Relaxed structures: R-3m RbHoS2(0001) on F-43m GaAs(111)B

4 cells of RbHoS2(0001) on 4 of GaAs(111)B, with [2-1-10] along [10-1]; the film is strained by −0.7% and −0.7% in the plane and +0.5% along its normal. The learned potential PET-MAD placed the film on the substrate, for up to three pairs of terminations. DFT then relaxed up to 6 Å on each side of the interface, with the rest of the substrate held and the rest of the film rigid, and the same atoms of each slab alone.

The interface (28 As, 28 Ga, 12 Ho, 12 Rb and 24 S atoms), relaxed in r2SCAN+rVV10:
104
Lattice="7.9899 0 0 -3.9949 6.9194 0 0 0 60.48" pbc="T T F"
Ga 3.992 2.481 7.744
Ga -2.154 5.673 7.744
Ga 2.153 5.671 7.74
As -0.003 0.291 7.828
As -1.746 3.308 7.826
As 1.741 3.31 7.825
As 0 6.915 7.888
Ga 0.002 0.004 10.309
Ga -1.991 3.454 10.309
Ga 1.993 3.455 10.306
Ga 0.003 6.918 10.384
As 1.993 1.155 11.173
As 6.001 1.155 11.174
As 0.002 4.604 11.173
As 3.996 4.611 11.163
Ga 1.998 1.153 13.61
Ga 5.992 1.153 13.61
Ga 0 4.613 13.61
Ga 3.995 4.613 13.61
As 0 2.307 14.426
As 3.995 2.307 14.426
As -1.998 5.766 14.426
As 1.998 5.766 14.426
Ga 0 2.307 16.872
Ga 3.995 2.307 16.872
Ga -1.998 5.766 16.872
Ga 1.998 5.766 16.872
As 0 0 17.688
As 3.995 0 17.688
As -1.997 3.46 17.688
As 1.997 3.46 17.688
Ga 0 0 20.134
Ga 3.995 0 20.134
Ga -1.997 3.46 20.134
Ga 1.997 3.46 20.134
As 1.998 1.153 20.949
As 5.992 1.153 20.949
As 0 4.613 20.949
As 3.995 4.613 20.949
Ga 1.998 1.153 23.396
Ga 5.992 1.153 23.396
Ga 0 4.613 23.396
Ga 3.995 4.613 23.396
As 0.01 2.313 24.214
As 3.979 2.316 24.22
As -2 5.766 24.164
As 1.995 5.751 24.23
Ga -2.017 5.764 26.584
Ga -0.148 2.238 26.669
Ga 4.137 2.224 26.685
Ga 1.981 5.964 26.7
As 1.999 3.471 27.355
As 0.039 -0.001 27.586
As -2.002 3.508 27.592
As -0.079 6.905 27.599
Ga 1.93 3.349 29.739
Rb 5.945 1.123 29.981
Rb -2.063 5.722 30.104
S 1.907 3.391 31.966
S 5.904 3.384 32.326
S -0.063 6.873 32.324
S 3.893 6.865 32.328
Ho 1.914 1.04 33.699
Ho -0.132 4.581 33.698
Ho 3.964 4.583 33.71
Ho 5.908 1.093 33.785
S -0.032 2.276 35.182
S 3.859 2.275 35.184
S 1.913 5.645 35.182
S -2.08 5.706 35.201
Rb 1.911 3.4 37.542
Rb 5.906 3.4 37.542
Rb -0.087 6.86 37.542
Rb 3.908 6.86 37.542
S 1.911 1.093 39.887
S 5.906 1.093 39.887
S -0.086 4.552 39.887
S 3.909 4.552 39.887
Ho -0.087 2.247 41.363
Ho 3.908 2.247 41.363
Ho -2.084 5.707 41.363
Ho 1.911 5.707 41.363
S 1.911 3.401 42.839
S 5.906 3.401 42.839
S -0.087 6.86 42.839
S 3.908 6.86 42.839
Rb 1.911 1.094 45.182
Rb 5.906 1.094 45.182
Rb -0.087 4.553 45.182
Rb 3.908 4.553 45.182
S -0.076 2.238 47.503
S 3.895 2.252 47.503
S -2.098 5.712 47.503
S 1.921 5.698 47.503
Ho 1.896 3.405 49.024
Ho 5.921 3.387 48.992
Ho -0.072 6.847 48.992
Ho 3.893 6.864 49.024
S 1.912 1.091 50.506
S 5.903 1.095 50.486
S -0.089 4.555 50.486
S 3.909 4.551 50.506
Rb 3.926 2.236 52.567
Rb -2.066 5.695 52.567

The strained slab of R-3m RbHoS2(0001) alone (12 Ho, 12 Rb and 24 S atoms), relaxed in r2SCAN+rVV10:
48
Lattice="7.9899 0 0 -3.9949 6.9194 0 0 0 35.84" pbc="T T F"
Rb 3.915 2.296 6.785
Rb -2.077 5.756 6.785
S 1.931 3.442 8.805
S 5.927 3.442 8.792
S -0.066 6.902 8.792
S 3.928 6.902 8.805
Ho 1.914 1.145 10.29
Ho 5.947 1.123 10.263
Ho -0.046 4.583 10.263
Ho 3.912 4.605 10.29
S -0.075 2.294 11.755
S 3.942 2.281 11.751
S -2.051 5.741 11.751
S 1.922 5.754 11.755
Rb 1.932 3.441 14.101
Rb 5.927 3.441 14.101
Rb -0.065 6.901 14.101
Rb 3.93 6.901 14.101
S 1.933 1.134 16.446
S 5.928 1.134 16.446
S -0.065 4.593 16.446
S 3.93 4.593 16.446
Ho -0.065 2.288 17.922
Ho 3.93 2.288 17.922
Ho -2.063 5.748 17.922
Ho 1.932 5.748 17.922
S 1.932 3.442 19.398
S 5.927 3.442 19.398
S -0.065 6.901 19.398
S 3.93 6.901 19.398
Rb 1.932 1.135 21.741
Rb 5.927 1.135 21.741
Rb -0.065 4.594 21.741
Rb 3.93 4.594 21.741
S -0.055 2.279 24.062
S 3.916 2.293 24.063
S 1.943 5.739 24.062
S -2.076 5.753 24.063
Ho 1.917 3.446 25.583
Ho 5.942 3.428 25.551
Ho -0.05 6.888 25.551
Ho 3.915 6.905 25.583
S 5.925 1.136 27.045
S -0.068 4.596 27.045
S 1.933 1.132 27.065
S 3.931 4.592 27.065
Rb 3.948 2.277 29.126
Rb -2.045 5.736 29.126

The interface (28 As, 28 Ga, 12 Ho, 12 Rb and 24 S atoms), relaxed in r2SCAN+rVV10:
104
Lattice="7.9899 0 0 -3.9949 6.9194 0 0 0 61.44" pbc="T T F"
As -2.003 5.761 6.813
Ga -2.003 3.704 8.371
Ga -3.782 6.794 8.379
Ga -0.223 6.79 8.381
As 5.984 1.148 8.9
Ga 1.994 3.463 9.254
As 1.994 1.129 9.519
As -0.03 4.619 9.519
As 4.017 4.624 9.522
Ga 5.992 1.155 11.617
Ga 1.997 1.166 11.94
Ga 0.011 4.606 11.94
Ga 3.985 4.607 11.944
As 0 2.307 12.675
As 3.995 2.307 12.675
As -1.998 5.766 12.675
As 1.998 5.766 12.675
Ga 0 2.307 15.121
Ga 3.995 2.307 15.121
Ga -1.998 5.766 15.121
Ga 1.998 5.766 15.121
As 0 0 15.937
As 3.995 0 15.937
As -1.997 3.46 15.937
As 1.997 3.46 15.937
Ga 0 0 18.383
Ga 3.995 0 18.383
Ga -1.997 3.46 18.383
Ga 1.997 3.46 18.383
As 1.998 1.153 19.198
As 5.992 1.153 19.198
As 0 4.613 19.198
As 3.995 4.613 19.198
Ga 1.998 1.153 21.645
Ga 5.992 1.153 21.645
Ga 0 4.613 21.645
Ga 3.995 4.613 21.645
As 0 2.307 22.46
As 3.995 2.307 22.46
As -1.998 5.766 22.46
As 1.998 5.766 22.46
Ga -0.008 2.29 24.912
Ga 3.988 2.315 24.918
Ga -2.018 5.782 24.913
Ga 2.008 5.784 24.911
As 7.985 0.003 25.719
As -1.985 3.476 25.733
As 1.968 3.479 25.726
As -0.005 6.909 25.74
Ga 3.987 0.469 28.137
Ga 2.418 3.232 28.108
Ga 5.566 3.24 28.123
Ga 3.989 6.906 28.154
As 1.924 1.137 29.201
As 6.053 1.124 29.208
As 3.975 4.68 29.24
Rb -0.005 2.232 32.138
Rb 3.99 2.241 32.111
S 1.992 1.09 34.351
S 5.987 1.09 34.351
S -0.009 4.525 34.365
S 3.986 4.525 34.37
Ho 1.989 3.399 35.813
Ho 5.983 3.399 35.814
Ho -0.008 6.83 35.775
Ho 3.987 6.829 35.777
S -0.012 2.223 37.306
S 3.983 2.222 37.306
S -2.007 5.707 37.302
S 1.986 5.707 37.302
Rb 1.986 1.083 39.636
Rb 5.981 1.083 39.636
Rb -0.012 4.543 39.636
Rb 3.983 4.543 39.636
S 1.985 3.388 41.98
S 5.98 3.388 41.98
S -0.013 6.848 41.98
S 3.982 6.848 41.98
Ho -0.012 2.236 43.456
Ho 3.983 2.236 43.456
Ho -2.009 5.696 43.456
Ho 1.986 5.696 43.456
S 1.986 1.083 44.932
S 5.981 1.083 44.932
S -0.012 4.543 44.932
S 3.983 4.543 44.932
Rb 1.986 3.389 47.275
Rb 5.981 3.389 47.275
Rb -0.012 6.849 47.275
Rb 3.983 6.849 47.275
S -0.014 2.25 49.597
S 3.981 2.25 49.597
S -2.012 5.682 49.596
S 1.983 5.682 49.596
Ho 1.982 1.063 51.085
Ho 5.977 1.063 51.085
Ho -0.016 4.558 51.117
Ho 3.98 4.558 51.117
S 1.984 3.387 52.599
S 5.979 3.387 52.599
S -0.012 6.852 52.579
S 3.983 6.852 52.579
Rb -0.013 2.215 54.66
Rb 3.982 2.215 54.66
